Relaxed surfaces of Cu2GeSeS2 (Imm2)

Miller indices refer to the conventional cell with roughly a = 3.9 Å, b = 11.4 Å, c = 5.4 Å. A slab's termination, or an adsorbate's site, needn't be the most stable one. Unless it was free, the lattice is the bulk crystal's, which may come from another functional.

A (011) slab (12 Cu, 6 Ge, 12 S and 6 Se atoms), relaxed in r2SCAN with the first 16 atoms held:
36
Lattice="6.5289 0 0 -2.2464 7.3225 0 0 0 28.7001" pbc="T T F"
Cu 5.355 1.643 11.923
Cu 4.232 5.304 11.923
Se 1.141 2.353 12.368
Se 0.018 6.014 12.368
Ge 2.341 0.718 13.767
Ge 1.218 4.379 13.767
S 4.457 1.367 14
S 3.333 5.028 14
Cu 4.481 3.378 15.059
Cu 3.358 7.039 15.059
S 1.184 0.363 15.634
S 0.061 4.025 15.634
Cu 1.041 2.322 16.777
Cu -0.082 5.984 16.777
Se 3.356 3.032 17.221
Se 2.233 6.694 17.221
Se 5.624 1.733 7.403
Se 4.383 5.328 7.481
Cu 3.581 1.109 8.071
Ge -2.2 7.274 8.847
Ge -0.938 3.781 8.883
S 1.163 4.357 9.033
S 2.074 0.651 9.461
Cu 2.278 2.806 10.195
Cu 1.156 6.276 10.168
S 4.414 3.353 10.75
S 3.221 6.999 10.767
Ge 4.512 1.396 18.641
Ge 3.39 5.034 18.639
S 0.103 2.036 18.881
S -1.014 5.698 18.882
Cu 1.492 0.452 19.551
Cu 0.367 4.126 19.556
S 3.35 1.232 20.537
S 2.345 4.519 20.54
Cu 1.667 6.519 20.694

A (011) slab (6 Cu, 3 Ge, 6 S and 3 Se atoms), relaxed in r2SCAN with the first 6 atoms held:
18
Lattice="3.8297 0 0 1.9148 6.2418 0 0 0 27.5574" pbc="T T F"
Cu 3.83 5.601 11.923
Se 1.915 1.781 12.368
Ge 3.83 2.449 13.767
S 3.83 4.662 14
Cu 1.915 5.275 15.059
S 3.83 1.239 15.634
Se 3.83 5.913 7.235
Cu 3.83 3.775 7.89
Ge 3.83 0.064 8.76
S 3.83 2.237 9.313
Cu 1.915 3.003 10.269
S 1.915 5.195 10.71
Cu 1.915 1.675 16.824
Se 1.915 4.1 17.187
Ge 3.83 4.654 18.67
S 1.915 0.655 18.86
Cu 3.83 1.572 19.498
S 3.83 3.532 20.476

A (101) slab (10 Cu, 5 Ge, 10 S and 5 Se atoms), relaxed in r2SCAN with the first 6 atoms held:
30
Lattice="6.5289 0 0 -3.1907 5.6961 0 0 0 27.4704" pbc="T T F"
Cu 5.386 1.992 13.309
Cu -0.894 5.673 13.309
Ge 2.12 3.618 13.486
Se 3.32 5.666 14.147
S 3.277 1.841 14.161
S 0.005 3.759 14.161
Ge 3.286 5.608 6.697
Cu 3.447 1.935 7.778
Cu 0.004 3.953 7.778
S 4.467 0.015 7.892
S -2.17 3.904 7.892
Se 1.102 1.88 7.954
Cu 4.285 0.087 10.154
Cu -2.018 3.781 10.154
Ge 1.008 1.719 10.357
Se 2.211 3.772 11.044
S 5.422 1.874 11.051
S -1.015 5.646 11.051
Cu 3.404 1.829 16.437
Cu -0.068 3.863 16.437
Ge 3.231 5.513 16.614
Se 1.071 1.827 17.228
S 4.366 3.703 17.271
S 1.097 5.619 17.271
Cu 4.407 3.675 19.607
Cu 1.053 5.641 19.607
Ge 1.01 1.723 19.744
S 5.392 1.766 20.323
S -1.095 5.568 20.323
Se 2.139 3.651 20.469

A (010) slab (6 Cu, 3 Ge, 6 S and 3 Se atoms), relaxed in r2SCAN:
18
Lattice="3.8297 0 0 0 5.378 0 0 0 29.393" pbc="T T F"
S 1.915 4.134 7.121
Cu 0 5.117 7.586
Ge 1.915 3.061 9.041
Se 0 1.521 9.098
S 1.915 4.196 10.965
Cu 0 0.03 11.063
Cu 1.915 2.719 12.697
S 0 1.502 12.803
Ge 0 0.333 14.696
Se 1.915 4.163 14.696
S 0 1.502 16.59
Cu 1.915 2.719 16.696
Cu 0 0.03 18.33
S 1.915 4.196 18.428
Se 0 1.521 20.295
Ge 1.915 3.061 20.352
Cu 0 5.117 21.807
S 1.915 4.134 22.272

A (112) slab (10 Cu, 5 Ge, 10 S and 5 Se atoms), relaxed in r2SCAN with the first 10 atoms held:
30
Lattice="6.5289 0 0 -2.0675 8.2271 0 0 0 24.243" pbc="T T F"
Cu -0.894 7.615 10.612
S 2.154 1.436 10.693
Se 3.32 7.926 11.39
Ge 2.12 5.781 11.555
Cu 5.386 4.21 12.007
S 0.005 6.167 12.126
Cu 2.297 2.344 12.772
S 3.277 4.393 12.853
Se -0.018 2.655 13.55
Ge 5.311 0.51 13.715
Se 1.085 2.081 7.081
Ge 4.348 8.199 7.072
S 4.307 0.436 7.644
Cu 1.107 6.948 8.319
S -1.075 6.765 8.508
Cu 4.538 4.874 9.09
Se 2.171 4.992 9.227
Ge 0.996 2.774 9.31
Cu 4.221 1.179 9.767
S 5.428 3.11 10.022
S 3.173 0.84 14.253
Cu 0.006 7.042 14.258
S 4.336 7.183 14.904
Cu 3.278 5.109 15.061
Ge -0.061 3.579 15.906
Se 1.068 5.624 15.854
Cu 2.979 2.176 16.012
Cu 0.627 0.43 16.245
S 4.368 3.813 16.541
S 1.109 2.231 17.263
